Relaxed crystal structures

W2Te3Se (P63/mmc), relaxed in r2SCAN+rVV10:
{"group": "P6_3/mmc", "cell": {"a": 6.956, "c": 14.062}, "sites": [["W", "2d", "2/3", "1/3", 0.25], ["W", "6h", 0.1732, 0.3464, 0.25], ["Se", "4f", "1/3", "2/3", 0.1324], ["Te", "12k", 0.8339, 0.6678, 0.1216]]}

Os2Te3Se (P21), relaxed in r2SCAN+rVV10:
{"group": "P2_1", "cell": {"a": 6.314, "b": 6.316, "c": 6.316, "beta": 89.04}, "sites": [["Os", "2a", 0.9952, 0, 0.7505], ["Os", "2a", 0.4989, 0.5051, 0.7555], ["Se", "2a", 0.3763, 0.3787, 0.1264], ["Te", "2a", 0.6251, 0.6279, 0.3722], ["Te", "2a", 0.1262, 0.628, 0.6231], ["Te", "2a", 0.8712, 0.3746, 0.8809]]}

Os2Te3Se (P21), relaxed in r2SCANh:
{"group": "P2_1", "cell": {"a": 6.314, "b": 6.316, "c": 6.315, "beta": 89.16}, "sites": [["Os", "2a", 0.9957, 0, 0.7505], ["Os", "2a", 0.4989, 0.5046, 0.755], ["Se", "2a", 0.3775, 0.3797, 0.1275], ["Te", "2a", 0.6239, 0.6265, 0.3711], ["Te", "2a", 0.1253, 0.6272, 0.6239], ["Te", "2a", 0.8722, 0.3752, 0.8799]]}

Th2Te3Se (P21/m), relaxed in r2SCAN+rVV10:
{"group": "P2_1/m", "cell": {"a": 8.147, "b": 4.579, "c": 9.558, "beta": 90.4}, "sites": [["Th", "2e", 0.2603, 0.25, 0.1417], ["Th", "2e", 0.7753, 0.25, 0.3827], ["Se", "2e", 0.1393, 0.25, 0.4369], ["Te", "2e", 0.6444, 0.25, 0.0723], ["Te", "2e", 0.0297, 0.25, 0.8348], ["Te", "2e", 0.5335, 0.25, 0.6586]]}

W2Te3Se (P3m1), relaxed in r2SCAN+rVV10:
{"group": "P3m1", "cell": {"a": 3.476, "c": 13.948}, "sites": [["W", "1b", "1/3", "2/3", 0.25], ["W", "1c", "2/3", "1/3", 0.7652], ["Te", "1c", "2/3", "1/3", 0.1191], ["Te", "1c", "2/3", "1/3", 0.3807], ["Te", "1b", "1/3", "2/3", 0.6336], ["Se", "1b", "1/3", "2/3", 0.8792]]}

W2Te3Se (Cmce), relaxed in r2SCAN+rVV10:
{"group": "Cmce", "cell": {"a": 6.945, "b": 12.038, "c": 14.094}, "sites": [["W", "8e", 0.25, 0.0878, 0.25], ["W", "8f", 0, 0.1692, 0.7494], ["Te", "8f", 0, 0.1679, 0.3826], ["Te", "16g", 0.2485, 0.082, 0.878], ["Se", "8f", 0, 0.1668, 0.1366]]}

Os2As3Se (C2/m), relaxed in r2SCAN+rVV10:
{"group": "C2/m", "cell": {"a": 10.51, "b": 6.492, "c": 6.129, "beta": 90.63}, "sites": [["Os", "4g", 0, 0.2131, 0], ["Os", "4i", 0.2628, 0, 0.5001], ["Se", "4i", 0.1772, 0, 0.1257], ["As", "4i", 0.6342, 0, 0.1364], ["As", "8j", 0.9117, 0.2363, 0.3667]]}

Mo2Te3Se (Cmce), relaxed in r2SCAN+rVV10:
{"group": "Cmce", "cell": {"a": 6.953, "b": 12.047, "c": 14.053}, "sites": [["Mo", "8e", 0.25, 0.0871, 0.25], ["Mo", "8f", 0, 0.1689, 0.7493], ["Te", "8f", 0, 0.1678, 0.3823], ["Te", "16g", 0.2484, 0.0823, 0.8783], ["Se", "8f", 0, 0.1666, 0.1369]]}

W2Te3Se (Pm), relaxed in r2SCAN+rVV10:
{"group": "Pm", "cell": {"a": 6.258, "b": 3.432, "c": 7.124, "beta": 90.87}, "sites": [["W", "1a", 0, 0, 0], ["W", "1b", 0.3561, 0.5, 0.0277], ["Te", "1a", 0.2632, 0, 0.3059], ["Te", "1a", 0.6021, 0, 0.801], ["Te", "1b", 0.752, 0.5, 0.2226], ["Se", "1b", 0.0899, 0.5, 0.7552]]}

W2Te3Se (Pmn21), relaxed in r2SCAN+rVV10:
{"group": "Pmn2_1", "cell": {"a": 3.431, "b": 6.256, "c": 14.116}, "sites": [["W", "2a", 0, 0.6423, 0.5], ["W", "2a", 0, 0.0029, 0.0143], ["Te", "2a", 0, 0.8988, 0.6549], ["Te", "2a", 0, 0.6104, 0.1124], ["Se", "2a", 0, 0.2633, 0.876], ["Te", "2a", 0, 0.247, 0.4008]]}
